Relaxed surfaces of CaSn4Te5 (I4/mmm)

Miller indices refer to the conventional cell with roughly a = 4.5 Å, c = 32.2 Å. A slab's termination, or an adsorbate's site, needn't be the most stable one. Unless it was free, the lattice is the bulk crystal's, which may come from another functional.

A (001) slab (2 Ca, 8 Sn and 10 Te atoms), relaxed in r2SCAN+rVV10 with the first 12 atoms held:
20
Lattice="4.4949 0 0 0 4.4949 0 0 0 43.7577" pbc="T T F"
Ca 0 0 13.909
Te 2.247 2.247 13.909
Te 0 0 17.09
Sn 2.247 2.247 17.099
Sn 0 0 20.308
Te 2.247 2.247 20.275
Sn 2.247 2.247 23.449
Te 0 0 23.482
Sn 0 0 26.659
Te 2.247 2.247 26.668
Te 0 0 29.848
Ca 2.247 2.247 29.848
Te 2.247 2.247 7.59
Sn 0 0 7.698
Sn 2.247 2.247 10.608
Te 0 0 10.678
Sn 0 0 33.149
Te 2.247 2.247 33.08
Sn 2.247 2.247 36.059
Te 0 0 36.168

A (001) slab (2 Ca, 8 Sn and 10 Te atoms), relaxed in r2SCAN+rVV10 with the first 12 atoms held:
20
Lattice="4.4949 0 0 0 4.4949 0 0 0 43.7223" pbc="T T F"
Te 0 0 13.903
Sn 2.247 2.247 13.893
Ca 0 0 17.083
Te 2.247 2.247 17.083
Te 0 0 20.264
Sn 2.247 2.247 20.273
Te 2.247 2.247 23.449
Sn 0 0 23.482
Sn 2.247 2.247 26.623
Te 0 0 26.657
Sn 0 0 29.833
Te 2.247 2.247 29.842
Te 0 0 7.567
Sn 2.247 2.247 7.706
Sn 0 0 10.572
Te 2.247 2.247 10.673
Te 0 0 33.008
Ca 2.247 2.247 33.103
Sn 0 0 36.02
Te 2.247 2.247 36.195
